Relaxed surfaces of Fe5B3 (I4/mcm)

Miller indices refer to the conventional cell with roughly a = 5.4 Å, c = 9.9 Å. A slab's termination, or an adsorbate's site, needn't be the most stable one. Unless it was free, the lattice is the bulk crystal's, which may come from another functional.

A (211) slab (30 B and 50 Fe atoms, net moment 116.5 μB), relaxed in r2SCAN with the first 30 atoms held:
80
Lattice="6.2501 0 0 -0.6883 9.8189 0 0 0 25.5486" pbc="T T F"
Fe 4.775 6.352 10.631
Fe -0.002 0.501 10.891
Fe 3.935 3.751 10.945
B 5.906 2.701 11.16
Fe 0.834 7.984 11.316
B 0.468 5.872 11.403
B 4.952 8.344 11.468
Fe 1.625 4.092 11.744
B 3.859 9.659 12.02
B 2.781 2.313 12.084
Fe 2.415 0.201 12.171
B 3.593 5.483 12.328
Fe 5.564 4.433 12.543
Fe 3.251 7.684 12.596
Fe 4.724 1.832 12.857
Fe 5.562 6.875 12.912
Fe 0.838 2.098 12.968
Fe 1.623 6.065 13.228
Fe 5.56 9.316 13.282
B 1.28 8.266 13.497
B 2.781 1.617 13.74
Fe 3.147 3.729 13.653
B 1.014 4.09 13.805
Fe 3.249 9.657 14.081
B -0.078 5.405 14.357
B 4.405 7.877 14.421
Fe 4.039 5.765 14.508
B 5.906 1.229 14.665
Fe 1.626 0.179 14.88
Fe 5.564 3.43 14.933
Fe 4.254 2.872 7.104
B -0.122 8.313 7.442
B 5.015 0.938 7.459
Fe 4.114 8.656 7.587
B 5.872 4.289 7.793
Fe 1.425 3.009 7.894
Fe 5.583 6.433 8.027
Fe 0.729 0.447 8.131
Fe 1.627 5.537 8.104
Fe 3.152 0.824 8.334
Fe 1.595 8.031 8.543
Fe 3.972 4.749 8.626
B 3.56 6.886 8.683
Fe 5.478 2.409 8.995
B 3.286 2.788 9.037
B 5.08 0.294 9.1
Fe 5.577 8.361 9.464
B 2.219 4.081 9.624
B 0.496 6.566 9.722
Fe 0.126 4.473 9.857
B 1.268 9.728 9.954
Fe 3.226 8.656 10.209
Fe 1.632 2.117 10.254
Fe 2.412 6.075 10.458
Fe 3.933 1.316 10.58
Fe 0.098 7.399 15.177
Fe 1.619 2.597 15.256
Fe 2.456 7.675 15.354
Fe 3.943 1.803 15.573
Fe 1.654 5.097 15.61
B 3.613 4.013 15.859
Fe 4.76 9.302 15.934
B 4.373 7.179 16.089
B 2.635 9.664 16.213
Fe 5.541 5.387 16.351
B 0.474 3.623 16.69
B 2.291 1.144 16.817
Fe 0.258 1.448 17.103
B 1.312 6.881 17.15
Fe 0.847 9.004 17.192
Fe 3.266 5.698 17.293
Fe 2.392 3.128 17.487
Fe 4.848 3.482 17.669
Fe 3.24 8.192 17.667
Fe 4.211 0.957 17.848
Fe 5.521 7.307 17.781
B 5.145 9.368 17.977
Fe 0.751 5.104 18.225
B 0.526 3.074 18.343
B 4.993 5.427 18.373
